Relaxed crystal structures

CaCd2In (Fm-3m), relaxed in r2SCAN:
{"group": "Fm-3m", "cell": {"a": 7.272}, "sites": [["Ca", "4a", 0, 0, 0], ["In", "4b", 0.5, 0.5, 0.5], ["Cd", "8c", 0.25, 0.25, 0.25]]}

CaCd2In (P4/mmm), relaxed in PBEsol:
{"group": "P4/mmm", "cell": {"a": 4.592, "c": 4.538}, "sites": [["Ca", "1a", 0, 0, 0], ["In", "1c", 0.5, 0.5, 0], ["Cd", "2e", 0, 0.5, 0.5]]}

CaInSn2 (P4/mmm), relaxed in PBEsol:
{"group": "P4/mmm", "cell": {"a": 4.736, "c": 4.544}, "sites": [["Ca", "1a", 0, 0, 0], ["In", "1c", 0.5, 0.5, 0], ["Sn", "2e", 0, 0.5, 0.5]]}

CaCdIn6 (Fm-3m), relaxed in r2SCAN:
{"group": "Fm-3m", "cell": {"a": 9.347}, "sites": [["Ca", "4a", 0, 0, 0], ["Cd", "4b", 0.5, 0.5, 0.5], ["In", "24d", 0, 0.25, 0.25]]}

CaMg3In4 (P4/mmm), relaxed in PBEsol:
{"group": "P4/mmm", "cell": {"a": 4.699, "c": 8.485}, "sites": [["Ca", "1a", 0, 0, 0], ["Mg", "1c", 0.5, 0.5, 0], ["Mg", "1b", 0, 0, 0.5], ["Mg", "1d", 0.5, 0.5, 0.5], ["In", "4i", 0, 0.5, 0.2609]]}

CaPdIn4 (Cmcm), relaxed in r2SCAN:
{"group": "Cmcm", "cell": {"a": 4.477, "b": 16.718, "c": 7.575}, "sites": [["Ca", "4c", 0, 0.1275, 0.25], ["Pd", "4c", 0, 0.7734, 0.25], ["In", "4c", 0, 0.9344, 0.25], ["In", "4b", 0, 0.5, 0], ["In", "8f", 0, 0.3172, 0.0493]]}

CaTl2In (P4/mmm), relaxed in PBEsol:
{"group": "P4/mmm", "cell": {"a": 4.782, "c": 4.61}, "sites": [["Ca", "1a", 0, 0, 0], ["In", "1c", 0.5, 0.5, 0], ["Tl", "2e", 0, 0.5, 0.5]]}

CaMgIn6 (P4/mmm), relaxed in r2SCAN:
{"group": "P4/mmm", "cell": {"a": 4.641, "c": 9.282}, "sites": [["Ca", "1a", 0, 0, 0], ["In", "1c", 0.5, 0.5, 0], ["Mg", "1b", 0, 0, 0.5], ["In", "1d", 0.5, 0.5, 0.5], ["In", "4i", 0, 0.5, 0.2596]]}
